Relaxed point defects in TlKSnSe5 (I4/mcm)

Each is one defect in a periodic cell, named by the atoms that it adds and removes. Nearby atoms may have rearranged, and its site needn't be the most stable one. Unless it was free, the lattice is the bulk crystal's, which may come from another functional.

Se in place of one Sn atom (K8Se41Sn7Tl8, charge -4), loosely relaxed in r2SCAN+rVV10:
64
Lattice="-7.9124 -7.9124 0 7.9124 -7.9124 0 0 0 14.0264" pbc="T T T"
K 3.938 -11.706 0.023
Se -0.026 -3.931 0.01
Se 3.993 -7.754 0.105
Se 0.211 -11.518 0.151
Se -1.427 -12.933 1.6
Se 1.471 -10.395 1.802
Se -2.603 -9.306 1.784
Se 5.283 -9.124 1.844
Se -5.394 -6.513 1.825
Se -1.387 -5.374 1.775
Se 1.336 -2.554 1.892
Se 2.51 -6.447 2.081
Sn -3.971 -7.908 3.415
Tl -3.914 -11.908 3.48
Tl -0.011 -8.184 3.452
Sn -0.003 -4.069 3.491
Tl 3.572 -11.918 3.563
Sn 3.928 -7.878 3.623
Tl 7.854 -7.933 3.555
Se -0.389 -12.534 3.667
Se 1.545 -5.551 4.812
Se -1.298 -10.743 5.024
Se -1.358 -2.585 5.009
Se -5.317 -9.335 5.059
Se -2.577 -6.62 5.139
Se 2.53 -9.349 5.152
Se 5.369 -6.536 5.276
Se 1.696 -13.451 5.612
Se -3.88 -8.032 6.938
Se 0.256 -12.1 6.983
K 0.086 -7.807 6.97
Se 0.153 -4.033 7.025
K 3.902 -3.964 6.977
K -3.713 -3.843 7.035
Se 3.936 -7.904 7.093
K -0.011 -0.134 7.062
Se -5.352 -9.317 8.81
Se -2.587 -6.558 8.804
Se -1.432 -10.405 8.915
Se 2.551 -9.29 8.939
Se 5.254 -6.567 8.874
Se 1.329 -5.227 8.858
Se 1.375 -13.231 9.014
Se -1.494 -2.388 9.035
Sn -3.97 -7.935 10.446
Tl -3.928 -11.867 10.497
Tl 4.008 -11.799 10.524
Tl 0.009 -7.876 10.479
Sn -0.057 -3.804 10.534
Sn -0.048 -11.75 10.555
Sn 3.971 -7.983 10.624
Tl 7.819 -7.897 10.556
Se 1.518 -10.311 11.951
Se -1.45 -13.193 12.083
Se 5.45 -9.371 12.113
Se -5.31 -6.52 12.101
Se 2.555 -6.463 12.086
Se -2.605 -9.237 12.198
Se -1.367 -5.297 12.178
Se 1.33 -2.479 12.257
K -0.121 -15.676 14.023
Se -3.945 -7.907 13.952
K 0.221 -7.916 14.006
K 3.783 -4 13.986

Se in place of one Sn atom (K8Se41Sn7Tl8, charge -1, atomic moments summing to 0.7 μB), loosely relaxed in r2SCAN+rVV10:
64
Lattice="-7.9124 -7.9124 0 7.9124 -7.9124 0 0 0 14.0264" pbc="T T T"
K -0.062 -15.714 0.023
K 3.941 -11.773 0.039
Se 4.027 -7.86 0.048
Se -0.039 -3.937 0.005
Se 0.166 -11.433 0.167
Se -1.434 -12.924 1.579
Se 1.4 -10.361 1.829
Se -2.607 -9.3 1.811
Se -5.399 -6.522 1.839
Se 2.638 -6.525 1.839
Se -1.397 -5.362 1.793
Se 5.364 -9.241 1.921
Se 1.333 -2.573 1.916
Sn -3.98 -7.9 3.438
Tl -0.038 -8.091 3.451
Sn -0.048 -4.037 3.496
Tl 3.961 -4.002 3.498
Se -0.407 -12.557 3.644
Tl 3.475 -11.917 3.56
Tl -7.898 -7.918 3.573
Sn 3.96 -7.886 3.565
Se -1.29 -10.73 4.933
Se -5.311 -9.339 5.079
Se 2.506 -9.304 5.083
Se -2.569 -6.607 5.139
Se -1.412 -2.577 5.072
Se 1.341 -5.357 5.185
Se 5.355 -6.554 5.258
Se 1.704 -13.425 5.583
Se 0.276 -12.088 6.965
K -3.858 -11.838 7.005
Se -3.858 -8.027 6.953
K 0.023 -7.992 6.991
Se 0 -3.93 6.996
K -7.875 -7.943 7.072
Se 3.933 -7.91 7.053
K -3.83 -3.846 7.054
Se -5.315 -9.318 8.803
Se -2.571 -6.553 8.813
Se 5.275 -6.593 8.844
Se -1.334 -2.543 8.838
Se -1.418 -10.415 8.94
Se 2.545 -9.305 8.934
Se 1.379 -5.292 8.858
Se 1.395 -13.216 8.998
Sn -3.956 -7.93 10.449
Tl -3.871 -11.847 10.504
Tl 3.972 -11.819 10.528
Tl -0.007 -7.924 10.479
Sn 0.029 -3.902 10.517
Tl -0.044 -15.768 10.552
Sn -0.029 -11.756 10.569
Sn 3.934 -7.945 10.569
Se 1.525 -10.323 11.998
Se -1.404 -13.211 12.099
Se -5.32 -6.519 12.082
Se -1.366 -5.3 12.137
Se 5.366 -9.272 12.216
Se -2.601 -9.24 12.201
Se 2.594 -6.493 12.165
Se 1.327 -2.508 12.214
Se -3.932 -7.923 13.963
K 0.088 -7.864 13.979
K 3.797 -3.888 13.97
